Relaxed surfaces of CuAs2O4 (P42/mbc)

Miller indices refer to the conventional cell with roughly a = 8.6 Å, c = 5.6 Å. A slab's termination, or an adsorbate's site, needn't be the most stable one. Unless it was free, the lattice is the bulk crystal's, which may come from another functional.

A (110) slab (16 As, 8 Cu and 32 O atoms, net moment 8 μB), relaxed in r2SCAN:
56
Lattice="5.5434 0 0 0 12.2791 0 0 0 27.5331" pbc="T T F"
O 1.386 3.07 7.1
O 4.158 3.07 7.1
As 0 2.249 7.9
As 2.772 3.89 7.9
O 2.772 2.894 9.393
O 0 3.246 9.393
As 0 6.368 9.847
As 2.772 12.051 9.847
O 2.772 7.886 10.54
O 0 10.533 10.54
O 1.39 0.543 10.741
O 4.153 0.543 10.741
Cu 1.386 3.07 10.711
Cu 4.158 3.07 10.711
O 1.381 5.596 10.741
O 4.162 5.596 10.741
Cu 1.386 9.209 10.738
Cu 4.158 9.209 10.738
O 0 7.884 10.777
O 2.772 10.535 10.777
As 2.772 6.434 11.563
As 0 11.985 11.563
O 0 2.906 12.068
O 2.772 3.233 12.068
O 1.386 9.209 13.175
O 4.158 9.209 13.175
As 2.772 2.225 13.509
As 0 3.914 13.509
As 0 8.365 14.024
As 2.772 10.054 14.024
O 1.386 3.07 14.358
O 4.158 3.07 14.358
O 2.772 9.046 15.465
O 0 9.373 15.465
As 0 0.294 15.97
As 2.772 5.846 15.97
O 2.772 1.745 16.756
Cu 1.386 3.07 16.796
Cu 4.158 3.07 16.796
O 0 4.395 16.756
O 1.381 6.683 16.792
O 4.162 6.683 16.792
Cu 1.386 9.209 16.822
Cu 4.158 9.209 16.822
O 1.39 11.736 16.792
O 4.153 11.736 16.792
O 0 1.746 16.993
O 2.772 4.393 16.993
As 2.772 0.228 17.686
As 0 5.911 17.686
O 0 9.034 18.14
O 2.772 9.385 18.14
As 2.772 8.389 19.633
As 0 10.03 19.633
O 1.386 9.209 20.433
O 4.158 9.209 20.433

A (201) slab (32 As, 16 Cu and 64 O atoms, net moment 16 μB), relaxed in r2SCAN:
112
Lattice="8.6826 0 0 0 14.0821 0 0 0 28.4484" pbc="T T F"
As 4.099 6.5 7.101
As 0.242 13.541 7.101
O 1.569 0.517 7.638
O 2.773 7.558 7.638
O 5.553 1.833 7.853
O 7.471 8.874 7.853
O 7.569 0.093 8.128
Cu 4.692 3.4 8.109
O 3.775 5.055 8.112
O 5.455 7.134 8.128
Cu 8.332 10.441 8.109
O 0.566 12.096 8.112
As 7.237 1.861 8.318
As 5.787 8.902 8.318
As 2.473 0.459 9.219
As 1.868 7.5 9.219
O 2.546 2.229 9.603
O 1.796 9.27 9.603
O 5.485 3.919 9.758
O 7.539 10.96 9.758
Cu 4.285 5.402 9.985
Cu 0.057 12.443 9.985
O 7.043 1.795 10.161
O 3.227 6.991 10.196
O 5.981 8.836 10.161
O 1.114 14.032 10.196
As 1.373 3.29 10.509
As 2.968 10.331 10.509
As 5.836 2.753 11.078
As 7.188 9.794 11.078
O 2.608 4.318 11.364
O 1.734 11.359 11.364
Cu 0.109 0.545 11.71
O 5.113 5.856 11.683
Cu 4.232 7.586 11.71
O 7.911 12.897 11.683
O 1.078 2.203 11.867
As 6.867 5.725 11.885
O 3.264 9.244 11.867
As 6.156 12.766 11.885
O 6.929 3.903 11.983
O 6.095 10.944 11.983
O 7.619 1.185 13.115
O 5.405 8.226 13.115
As 2.617 4.648 13.17
O 2.669 6.467 13.2
As 1.724 11.689 13.17
O 1.673 13.509 13.2
Cu 8.664 2.795 13.347
Cu 4.36 9.836 13.347
O 0.867 4.514 13.409
O 3.474 11.555 13.409
O 6.892 6.068 13.673
O 6.132 13.109 13.673
As 2.928 0.532 13.924
As 1.413 7.573 13.924
As 7.27 0.167 14.525
As 5.754 7.208 14.525
O 1.79 1.672 14.775
O 2.551 8.713 14.775
O 7.816 3.225 15.039
O 5.208 10.266 15.039
Cu 0.019 4.944 15.101
Cu 4.323 11.985 15.101
O 6.014 1.272 15.248
O 7.01 8.313 15.248
As 6.065 3.092 15.278
O 1.064 6.554 15.333
As 6.959 10.133 15.278
O 3.278 13.595 15.333
O 1.753 3.836 16.466
O 2.588 10.877 16.466
As 1.815 2.015 16.564
O 7.605 5.537 16.581
As 2.526 9.056 16.564
O 5.419 12.578 16.581
Cu 4.451 0.153 16.738
Cu 8.573 7.194 16.738
O 3.569 1.883 16.766
O 0.772 8.924 16.766
O 6.075 3.422 17.084
O 6.949 10.463 17.084
As 2.846 4.986 17.37
As 1.495 12.027 17.37
As 7.309 4.45 17.94
As 5.715 11.491 17.94
O 5.455 0.749 18.253
O 1.64 5.944 18.288
O 7.569 7.79 18.253
O 2.701 12.985 18.288
Cu 4.398 2.337 18.464
Cu 8.626 9.378 18.464
O 3.197 3.82 18.691
O 1.144 10.861 18.691
O 6.137 5.51 18.845
O 6.887 12.551 18.845
As 6.815 0.24 19.23
As 6.209 7.281 19.23
As 1.445 5.879 20.131
As 2.896 12.92 20.131
O 3.228 0.606 20.321
O 4.907 2.684 20.337
Cu 3.991 4.339 20.339
O 1.113 7.647 20.321
O 8.116 9.725 20.337
Cu 0.351 11.38 20.339
O 3.129 5.907 20.595
O 1.212 12.948 20.595
O 5.91 0.181 20.81
O 7.114 7.222 20.81
As 4.584 1.24 21.347
As 8.44 8.281 21.347

A (100) slab (16 As, 8 Cu and 32 O atoms, net moment 8 μB), relaxed in r2SCAN:
56
Lattice="5.5434 0 0 0 8.6826 0 0 0 32.3141" pbc="T T F"
As 0 5.764 7.042
O 1.382 6.91 7.108
O 4.161 6.91 7.108
As 2.772 6.923 8.25
O 2.772 5.169 8.622
O 0 5.342 8.789
Cu 1.386 4.38 9.676
Cu 4.157 4.38 9.676
O 0 3.289 10.476
O 2.772 3.478 10.673
As 2.772 1.744 11.022
O 1.382 6.099 11.446
O 4.161 6.099 11.446
As 0 7.291 11.415
O 1.387 1.771 12.206
O 4.156 1.771 12.206
As 0 2.959 12.212
As 2.772 6.107 12.629
O 2.772 7.851 12.924
O 0 7.628 13.152
Cu 1.386 0.007 13.984
Cu 4.158 0.007 13.984
O 0 1.066 14.822
O 2.772 0.839 15.047
As 2.772 2.579 15.367
As 0 5.721 15.751
O 1.386 6.907 15.76
O 4.157 6.907 15.76
As 0 1.38 16.563
O 1.386 2.566 16.554
O 4.157 2.566 16.554
As 2.772 6.92 16.947
O 2.772 5.18 17.267
O 0 5.408 17.492
Cu 1.386 4.348 18.33
Cu 4.158 4.348 18.33
O 0 3.287 19.162
O 2.772 3.51 19.39
As 2.772 1.766 19.685
O 1.387 6.112 20.108
O 4.156 6.112 20.108
As 0 7.3 20.102
O 1.382 1.757 20.868
O 4.161 1.757 20.868
As 0 2.95 20.899
As 2.772 6.085 21.292
O 2.772 7.819 21.641
O 0 7.63 21.838
Cu 1.386 0.038 22.638
Cu 4.157 0.038 22.638
O 0 1.001 23.525
O 2.772 0.828 23.692
As 2.772 2.582 24.065
O 1.382 2.569 25.206
O 4.161 2.569 25.206
As 0 1.423 25.272
